Relaxed surfaces of ZrTi2Pb3O12 (P2/c)

Miller indices refer to the conventional cell with roughly a = 14.7 Å, b = 5.6 Å, c = 5.2 Å, beta = 89.6°. A slab's termination, or an adsorbate's site, needn't be the most stable one. Unless it was free, the lattice is the bulk crystal's, which may come from another functional.

A (311) slab (96 O, 24 Pb, 16 Ti and 8 Zr atoms), relaxed in r2SCAN+rVV10:
144
Lattice="7.706 0 0 2.5451 18.4616 0 0 0 28.1234" pbc="T T F"
O 0.183 0.714 7.54
O 7.125 1.747 7.976
O 7.446 9.097 8.28
O 3.017 9.602 8.337
O 4.38 12.535 8.488
O 7.602 18.205 8.499
O 6.462 15.607 8.698
O 8.765 12.295 8.809
O 3.622 15.435 8.766
O 4.482 2.782 8.944
Pb 3.393 7.142 9.002
O 5.785 5.524 9.083
Pb 4.654 10.574 9.338
Pb 2.772 13.566 9.341
O 4.665 18.066 9.306
Pb 6.945 7.361 9.358
Pb 8.945 10.195 9.357
O 8.735 14.89 9.445
Ti 7.981 16.718 9.437
Zr 3.731 0.914 9.503
O 1.864 2.141 9.477
Zr 0.226 0.737 9.625
Pb 7.016 13.572 9.557
Ti 4.899 16.191 9.686
Ti 5.665 3.772 9.828
O 5.128 8.493 9.776
O 1.501 7.899 10.07
O 6.447 11.541 10.065
O 2.793 5.02 10.177
O 9.564 17.493 10.292
Ti 1.675 3.691 10.4
O 7.624 4.241 10.51
O 6.294 1.895 10.586
O 3.035 11.118 10.657
O 5.379 14.444 10.656
O 6.758 17.144 10.736
O 7.046 7.016 11.447
O 8.292 10.055 11.427
O 3.724 1.208 11.499
O 4.978 3.859 11.538
O 2.826 13.822 11.479
O 4.117 16.319 11.547
O 3.794 7.088 11.72
O 7.808 13.284 11.707
O 0.922 0.686 11.787
O 5.265 10.052 12.132
O 1.959 3.33 12.215
Pb 1.375 8.1 12.202
Ti 5.495 1.87 12.309
Pb 6.908 11.425 12.333
Ti 4.568 14.476 12.342
O 8.681 15.915 12.424
Zr 2.565 17.306 12.369
Pb 3.521 5.114 12.468
Pb 5.506 7.997 12.558
O 5.89 0.113 12.693
Pb 7.487 4.815 12.671
Pb 3.447 11.188 12.731
O 5 12.685 12.674
Ti 9.128 14.127 12.734
Ti 2.279 1.475 12.843
O 1.514 6.032 12.77
Zr 6.863 17.158 12.792
O 6.821 2.825 13.242
O 2.823 9.216 13.306
O 5.98 15.342 13.318
O 5.779 5.775 13.417
O 7.448 8.648 13.55
O 1.774 12.21 13.555
O 5.269 18.163 13.591
O 3.999 2.256 13.67
O 3.129 14.791 13.701
O 2.663 17.463 14.422
O 6.954 11.537 14.453
O 8.229 14.092 14.532
O 1.473 1.583 14.569
O 3.505 5.145 14.573
O 5.174 8.018 14.707
O 8.13 4.577 14.817
O 7.518 16.912 14.805
O 4.131 10.968 14.882
Ti 8.673 12.318 15.28
Zr 6.635 15.096 15.332
O 5.953 1.108 15.45
Pb 7.505 2.605 15.392
O 1.732 7.761 15.354
O 5.062 13.68 15.43
Ti 4.37 18.128 15.389
Pb 3.466 8.978 15.453
Pb 5.447 5.796 15.565
Pb 7.432 8.679 15.656
O 4.817 16.34 15.699
Pb 4.045 2.368 15.79
Ti 5.457 11.923 15.814
Zr 3.227 14.949 15.755
Ti 8.93 17.778 15.781
Pb 1.871 5.693 15.922
O 8.994 10.463 15.909
O 5.688 3.741 15.992
O 2.325 13.107 16.336
O 3.145 0.509 16.417
O 7.159 6.705 16.403
O 5.975 9.934 16.585
O 7.229 12.585 16.624
O 9.381 15.935 16.576
O 2.966 18.433 16.644
O 2.66 3.738 16.697
O 3.907 6.777 16.676
O 6.74 15.111 17.388
O 7.918 2.675 17.467
O 4.659 11.898 17.538
O 8.119 17.811 17.467
O 3.329 9.552 17.614
Ti 1.572 10.102 17.724
O 3.934 14.761 17.832
O 8.159 8.773 17.947
O 4.506 2.252 18.059
O 1.746 5.894 18.053
O 5.824 5.3 18.348
Ti 5.288 10.021 18.296
Ti 8.599 16.064 18.438
Zr 3.021 13.056 18.498
Pb 3.937 0.221 18.566
O 9.089 11.652 18.646
Zr 7.222 12.879 18.62
Ti 5.518 15.536 18.686
O 4.763 17.364 18.679
Pb 0.475 0.227 18.782
Pb 6.299 3.219 18.786
Pb 2.008 3.598 18.766
Pb 4.008 6.432 18.766
O 8.833 14.189 18.817
O 5.168 8.269 19.04
Pb 7.56 6.651 19.121
O 6.471 11.011 19.179
O 2.188 1.498 19.314
O 7.036 16.647 19.425
O 9.876 16.819 19.358
O 6.573 1.258 19.636
O 5.896 14.049 19.625
O 7.936 4.191 19.786
O 3.507 4.696 19.844
O 3.828 12.046 20.147
O 3.064 13.079 20.584

A (010) slab (48 O, 12 Pb, 8 Ti and 4 Zr atoms), relaxed in r2SCAN+rVV10:
72
Lattice="5.195 0 0 -0.3787 14.6522 0 0 0 25.5329" pbc="T T F"
O 2.521 6.003 7.349
O 4.893 8.649 7.349
O 4.69 3.432 7.789
O 2.724 11.22 7.789
O 2.632 1.22 7.889
O 4.781 13.433 7.889
Pb 1.121 4.725 8.233
Pb 1.098 9.928 8.233
Pb 3.707 7.326 8.602
Zr 1.299 0 8.803
Ti 3.661 2.356 8.903
Ti 3.753 12.297 8.903
O 0.047 6.1 9.373
O 2.172 8.552 9.373
O 2.132 3.411 9.471
O 0.086 11.242 9.471
O 5.089 1.216 9.611
O 2.325 13.437 9.611
O 2.662 6.105 10.297
O 4.752 8.547 10.297
O 2.513 1.221 10.52
O 4.64 3.364 10.527
O 2.774 11.289 10.527
O -0.294 13.431 10.52
Ti 1.034 2.361 11.034
Ti 1.185 12.291 11.034
Pb 1.109 7.326 11.051
Zr 3.896 0 11.555
Pb 3.596 4.768 11.632
Pb 3.818 9.884 11.632
O 1.789 3.637 12.123
O 0.43 11.015 12.123
O 0.351 1.132 12.246
O 1.868 13.52 12.246
O 0.032 6.003 12.311
O 2.187 8.649 12.311
O 2.63 6.003 13.222
O 4.784 8.649 13.222
O 2.948 1.132 13.287
O 4.465 13.52 13.287
O 4.386 3.637 13.41
O 3.028 11.015 13.41
Pb 0.998 4.768 13.901
Pb 1.221 9.884 13.901
Zr 1.299 0 13.978
Ti 3.632 2.361 14.499
Pb 3.707 7.326 14.482
Ti 3.782 12.291 14.499
O 5.11 1.221 15.012
O 2.042 3.364 15.006
O 0.176 11.289 15.006
O 2.303 13.431 15.012
O 0.065 6.105 15.236
O 2.154 8.547 15.236
O 2.491 1.216 15.922
O -0.272 13.437 15.922
O 4.73 3.411 16.062
O 2.684 11.242 16.062
O 2.645 6.1 16.16
O 4.769 8.552 16.16
Ti 1.064 2.356 16.63
Ti 1.155 12.297 16.63
Zr 3.896 0 16.73
Pb 1.109 7.326 16.931
Pb 3.719 4.725 17.3
Pb 3.695 9.928 17.3
O 0.035 1.22 17.644
O 2.184 13.433 17.644
O 2.092 3.432 17.744
O 0.126 11.22 17.744
O -0.076 6.003 18.184
O 2.295 8.649 18.184

A (31-1) slab (96 O, 24 Pb, 16 Ti and 8 Zr atoms), relaxed in r2SCAN+rVV10:
144
Lattice="7.706 0 0 -3.0558 18.8072 0 0 0 26.8906" pbc="T T F"
O 2.265 7.141 7.507
O 2.225 3.922 7.781
O 4.379 14.375 7.774
O 3.52 11.086 7.949
O -1.046 10.771 8.026
O 3.27 1.428 8.127
O 6.85 4.935 8.249
O -0.568 17.305 8.198
O -0.48 7.765 8.269
O 1.227 14.153 8.339
O 4.732 18.161 8.564
Ti 1.991 0.402 8.671
O 0.505 1.73 8.74
Zr 3.82 3.473 8.808
Pb 3.097 12.965 8.787
Pb 5.006 16.102 8.838
Ti 6.095 6.512 8.88
O 4.631 7.918 8.852
Pb 0.478 9.534 8.911
Zr 0.679 3.942 8.998
O 4.293 5.463 8.982
Ti 2.855 6.909 9.019
Pb 1.081 16.217 8.994
Pb 4.865 9.978 9.12
Pb -0.509 12.79 9.118
Ti 6.59 0.807 9.341
O 1.217 11.607 9.283
O 5.641 2.391 9.482
O -1.066 14.909 9.536
O 2.111 18.305 9.549
O 2.104 8.638 9.793
O 5.246 12.237 9.823
O 1.413 5.736 9.88
O 3.109 15.64 9.873
O 2.567 3.25 10.317
O 2.357 0.191 10.466
O -1.049 9.553 10.514
O 6.452 6.424 10.704
O -0.167 3.856 11.02
O 2.959 13.012 10.957
O 6.961 0.928 11.12
O 0.753 16.371 11.075
O 3.903 10.128 11.15
O -0.198 13.155 11.294
O -2.406 16.661 11.285
O 3.4 7.207 11.381
Ti 6.131 2.851 11.57
Pb 1.265 18.5 11.578
O 4.801 4.167 11.68
Zr 0.628 5.88 11.742
Ti 2.624 8.871 11.794
Pb -0.814 15.157 11.813
O 1.176 10.249 11.905
Pb 4.745 12.035 11.914
O 4.402 1.745 11.958
Pb 3.398 15.519 12.012
Pb -2.135 18.697 12.018
Ti 2.98 3.13 12.134
Zr 4.968 6.204 12.139
O 0.768 7.877 12.165
Ti -0.581 9.267 12.274
Pb 1.432 12.263 12.29
O 5.036 14.143 12.31
O 2.17 4.819 12.6
O 2.848 17.507 12.617
O 1.643 1.935 12.658
O 5.699 8.154 12.846
O -1.402 11.012 12.834
O 1.765 14.458 12.86
O -0.308 17.944 12.974
O -0.876 5.605 13.246
O 6.559 2.575 13.386
O 3.252 11.859 13.505
O 2.981 8.828 13.645
O -0.643 15.296 13.917
O 4.112 6.279 14.045
O -2.716 18.782 14.031
O 3.507 3.421 14.057
O 0.462 12.498 14.233
O -0.065 9.614 14.291
O 3.907 15.733 14.273
O 4.776 0.29 14.581
Pb 0.673 2.17 14.6
Ti 2.686 5.166 14.617
O 1.338 6.556 14.726
Zr 4.843 8.229 14.752
Ti -0.875 11.304 14.756
O 5.409 12.688 14.933
Pb 1.184 14.544 14.872
Pb 3.358 17.721 14.879
Pb 5.066 2.398 14.977
O 0.929 4.185 14.986
Ti -0.519 5.562 15.097
Zr 1.477 8.553 15.149
Pb -0.137 18.083 15.078
O 5.011 10.266 15.21
Ti 3.68 11.583 15.321
Pb -2.216 14.74 15.313
O 6.412 7.226 15.509
O 2.304 1.278 15.597
O 1.456 16.579 15.605
O 5.908 4.305 15.74
O 2.85 13.505 15.771
O -1.704 16.869 15.816
O 6.853 1.421 15.933
O 2.273 10.577 15.871
O 3.359 8.009 16.187
O 3.154 4.88 16.376
O -0.252 14.242 16.424
O -0.462 11.183 16.574
O 0.692 8.697 17.011
O 3.646 17.6 17.018
O 4.565 2.196 17.068
O 0.002 5.795 17.098
O 4.644 14.935 17.342
O 4.17 12.042 17.408
O 0.115 18.332 17.355
Ti 3.221 13.626 17.55
O 0.888 2.826 17.608
Pb 2.614 1.643 17.772
Pb 4.946 4.455 17.771
Ti -0.75 7.524 17.871
O 5.518 8.971 17.909
Zr 1.426 10.491 17.892
Pb -2.031 17.023 17.897
Pb 1.627 4.899 17.98
O 5.18 6.515 18.039
Ti 3.716 7.921 18.011
Pb 6.714 1.468 18.104
Zr -1.715 10.961 18.083
Pb 1.75 17.138 18.053
O 1.601 12.703 18.151
Ti 0.115 14.031 18.219
O 2.023 15.079 18.326
O 0.878 0.28 18.551
O 2.585 6.668 18.622
O 2.961 9.498 18.641
O -0.383 15.935 18.693
O -1.165 13.005 18.764
O 6.292 3.347 18.942
O 3.151 3.662 18.864
O 5.432 0.058 19.117
O -0.12 10.511 19.109
O -0.16 7.292 19.384

A (210) slab (72 O, 18 Pb, 12 Ti and 6 Zr atoms), relaxed in r2SCAN+rVV10:
108
Lattice="5.195 0 0 -0.3787 18.5545 0 0 0 27.9969" pbc="T T F"
O -0.058 3.448 7.288
O 2.837 9.542 7.572
O 2.099 6.635 7.65
O 4.237 18.55 7.834
O 2.48 12.476 7.96
Pb 0.732 1.693 8.092
Pb 1.054 5.006 8.314
Ti 3.634 10.973 8.27
O 2.36 3.187 8.432
O -0.065 15.462 8.506
Pb 1.254 8.434 8.558
O 4.851 12.688 8.601
O 0.241 10.316 8.65
O 4.91 6.92 8.9
Zr 3.58 14.293 8.9
O 2.112 0.515 9.196
O 2.634 16.339 9.205
Ti 1.193 12.177 9.445
Ti 3.392 18.073 9.356
O 2.778 10.925 9.898
O 4.779 1.39 9.99
O -0.054 4.381 10.014
O 1.79 13.864 9.961
Pb 3.491 3.075 10.242
Zr 0.867 15.789 10.21
O 2.489 5.066 10.487
O 2.137 8.112 10.462
O -0.245 17.549 10.524
Pb 3.789 6.8 10.705
O 4.369 14.56 10.782
Ti 1.172 0.582 11.142
O 0.425 11.759 11.189
O 1.774 2.384 11.295
O 4.743 8.772 11.28
O 2.429 18.247 11.375
Pb 3.846 10.647 11.694
Pb 0.983 4.366 11.977
O 0.099 6.256 12.12
O 2.05 15.525 12.143
O 4.346 3.247 12.321
O 2.996 12.658 12.343
Pb 1.168 8.194 12.536
Ti 3.612 14.419 12.507
O 0.417 0.459 12.818
O 2.749 6.81 12.781
O 2.153 10.053 12.828
O 4.609 16.165 13.074
Zr 3.483 17.867 13.105
Pb 1.164 12.031 13.318
O 0.098 13.854 13.412
O 4.773 10.621 13.642
O 2.121 4.047 13.703
O 3.027 1.229 13.814
Ti 1.07 15.587 13.901
Ti 3.746 2.968 14.096
O 1.789 17.325 14.182
O 2.695 14.507 14.294
O 0.043 7.934 14.355
O 4.718 4.701 14.585
Pb 3.653 6.523 14.679
Zr 1.333 0.688 14.892
O 0.207 2.389 14.923
O 2.663 8.502 15.168
O 2.067 11.745 15.216
O 4.399 18.095 15.179
Ti 1.204 4.135 15.49
Pb 3.648 10.36 15.461
O 1.82 5.896 15.654
O 0.471 15.308 15.676
O 2.766 3.03 15.854
O 4.717 12.299 15.876
Pb 3.834 14.189 16.02
Pb 0.97 7.908 16.303
O 2.387 0.307 16.621
O 0.073 9.782 16.716
O 3.042 16.17 16.702
O 4.391 6.795 16.807
Ti 3.645 17.972 16.855
O 0.447 3.994 17.215
Pb 1.027 11.754 17.292
O 5.062 1.006 17.473
O 2.679 10.442 17.535
O 2.327 13.488 17.51
Zr 3.949 2.765 17.787
Pb 1.326 15.479 17.754
O 3.026 4.69 18.036
O 4.87 14.173 17.983
O 0.037 17.164 18.007
O 2.038 7.629 18.099
Ti 1.424 0.481 18.641
Ti 3.623 6.378 18.552
O 2.183 2.215 18.792
O 2.704 18.039 18.801
Zr 1.236 4.262 19.097
O -0.094 11.635 19.097
O 4.576 8.239 19.347
O -0.035 5.867 19.396
Pb 3.562 10.12 19.439
O 4.881 3.092 19.491
O 2.456 15.367 19.565
Ti 1.182 7.582 19.727
Pb 3.762 13.549 19.683
Pb 4.084 16.861 19.905
O 2.336 6.079 20.037
O 0.579 0.005 20.163
O 2.717 11.92 20.347
O 1.979 9.013 20.425
O 4.875 15.106 20.709

A (010) slab (48 O, 12 Pb, 8 Ti and 4 Zr atoms), relaxed in r2SCAN+rVV10:
72
Lattice="5.195 0 0 -0.3787 14.6522 0 0 0 25.4999" pbc="T T F"
O 2.561 6.023 7.366
O 4.853 8.629 7.366
O 4.979 3.187 7.648
O 2.435 11.465 7.648
O 2.601 1.164 7.808
O 4.813 13.488 7.808
Pb 1.109 7.326 8.166
Ti 1.198 2.21 8.384
Ti 1.021 12.442 8.384
Pb 3.706 4.646 8.605
Pb 3.708 10.007 8.605
Zr 3.896 0 8.921
O 1.998 3.568 9.296
O 0.048 5.918 9.311
O 2.171 8.734 9.311
O 0.22 11.084 9.296
O 0.361 1.105 9.552
O 1.858 13.547 9.552
O 2.656 6.027 10.249
O 4.758 8.626 10.249
O 2.95 1.129 10.605
O 4.468 3.627 10.589
O 2.946 11.025 10.589
O 4.464 13.523 10.605
Pb 1.08 4.786 10.977
Pb 1.139 9.866 10.977
Zr 1.299 0 11.31
Pb 3.707 7.326 11.558
Ti 3.682 2.402 11.752
Ti 3.731 12.25 11.752
O 2.043 3.374 12.184
O 0.176 11.278 12.184
O -0.027 1.254 12.301
O 0.109 6.111 12.286
O 2.11 8.541 12.286
O 2.246 13.398 12.301
O 2.57 1.254 13.199
O 2.706 6.111 13.214
O 4.707 8.541 13.214
O 4.844 13.398 13.199
O 4.64 3.374 13.316
O 2.773 11.278 13.316
Ti 1.085 2.402 13.748
Ti 1.134 12.25 13.748
Pb 1.109 7.326 13.942
Zr 3.896 0 14.19
Pb 3.677 4.786 14.522
Pb 3.736 9.866 14.522
O 0.352 1.129 14.895
O 1.871 3.627 14.911
O 0.348 11.025 14.911
O 1.867 13.523 14.895
O 0.058 6.027 15.251
O 2.161 8.626 15.251
O 2.959 1.105 15.948
O 4.455 13.547 15.948
O 4.596 3.568 16.204
O 2.645 5.918 16.189
O 4.768 8.734 16.189
O 2.818 11.084 16.204
Zr 1.299 0 16.579
Pb 1.109 4.646 16.895
Pb 1.11 10.007 16.895
Ti 3.795 2.21 17.116
Ti 3.619 12.442 17.116
Pb 3.707 7.326 17.334
O 0.003 1.164 17.692
O 2.216 13.488 17.692
O 2.382 3.187 17.852
O -0.163 11.465 17.852
O -0.037 6.023 18.134
O 2.256 8.629 18.134

A (010) slab (72 O, 18 Pb, 12 Ti and 6 Zr atoms), relaxed in r2SCAN+rVV10 with the first 48 atoms held:
108
Lattice="5.195 0 0 -0.3787 14.6522 0 0 0 31.2246" pbc="T T F"
O 0.442 1.096 12.107
O 1.874 3.576 12.073
O 0.345 11.076 12.073
O 1.777 13.556 12.107
O 0.078 5.968 12.341
O 2.14 8.684 12.341
O 2.676 5.968 13.192
O 4.738 8.684 13.192
O 3.039 1.096 13.426
O 4.375 13.556 13.426
O 4.471 3.576 13.46
O 2.943 11.076 13.46
Zr 1.299 0 13.837
Pb 1.087 4.714 13.891
Pb 1.131 9.939 13.891
Pb 3.707 7.326 14.455
Ti 3.791 2.316 14.653
Ti 3.623 12.336 14.653
O 0.232 1.296 15.008
O 1.987 13.356 15.008
O 2.162 3.34 15.064
O 0.057 11.312 15.064
O 0.111 6.084 15.171
O 2.108 8.568 15.171
O 2.708 6.084 16.054
O 4.706 8.568 16.054
O 2.83 1.296 16.217
O 4.759 3.34 16.161
O 2.655 11.312 16.161
O 4.584 13.356 16.217
Ti 1.194 2.316 16.572
Ti 1.025 12.336 16.572
Pb 1.109 7.326 16.77
Pb 3.685 4.714 17.334
Pb 3.729 9.939 17.334
Zr 3.896 0 17.388
O 0.442 1.096 17.799
O 1.874 3.576 17.765
O 0.345 11.076 17.765
O 1.777 13.556 17.799
O 0.078 5.968 18.033
O 2.14 8.684 18.033
O 2.676 5.968 18.883
O 4.738 8.684 18.883
O 3.039 1.096 19.117
O 4.375 13.556 19.117
O 4.471 3.576 19.151
O 2.943 11.076 19.151
O 2.534 6.038 7.363
O 4.88 8.615 7.363
O 4.703 3.5 7.738
O 2.71 11.153 7.738
O 2.706 1.224 7.804
O 4.707 13.428 7.804
Pb 1.14 4.755 8.226
Pb 1.079 9.897 8.226
Zr 1.299 0 8.609
Pb 3.707 7.326 8.658
Ti 3.722 2.359 8.838
Ti 3.691 12.293 8.838
O 0.054 1.303 9.433
O 2.184 3.403 9.412
O 0.066 6.099 9.406
O 2.153 8.553 9.406
O 0.034 11.249 9.412
O 2.165 13.349 9.433
O 2.684 6.096 10.329
O 4.73 8.557 10.329
O 2.667 1.219 10.472
O 4.711 3.363 10.487
O 2.702 11.289 10.487
O 4.746 13.434 10.472
Ti 1.128 2.356 10.914
Ti 1.091 12.296 10.914
Pb 1.109 7.326 11.071
Zr 3.896 0 11.623
Pb 3.666 4.732 11.637
Pb 3.747 9.921 11.637
Zr 1.299 0 19.602
Pb 1.069 4.732 19.588
Pb 1.15 9.921 19.588
Pb 3.707 7.326 20.154
Ti 3.725 2.356 20.31
Ti 3.688 12.296 20.31
O 2.114 3.363 20.737
O 0.105 11.289 20.737
O 0.07 1.219 20.752
O 2.149 13.434 20.752
O 0.086 6.096 20.896
O 2.133 8.557 20.896
O 2.651 1.303 21.792
O 4.782 3.403 21.812
O 2.664 6.099 21.818
O 4.75 8.553 21.818
O 2.632 11.249 21.812
O 4.763 13.349 21.792
Ti 1.125 2.359 22.386
Ti 1.094 12.293 22.386
Zr 3.896 0 22.615
Pb 1.109 7.326 22.566
Pb 3.738 4.755 22.998
Pb 3.676 9.897 22.998
O 0.109 1.224 23.421
O 2.11 13.428 23.421
O 2.106 3.5 23.486
O 0.113 11.153 23.486
O -0.064 6.038 23.862
O 2.283 8.615 23.862
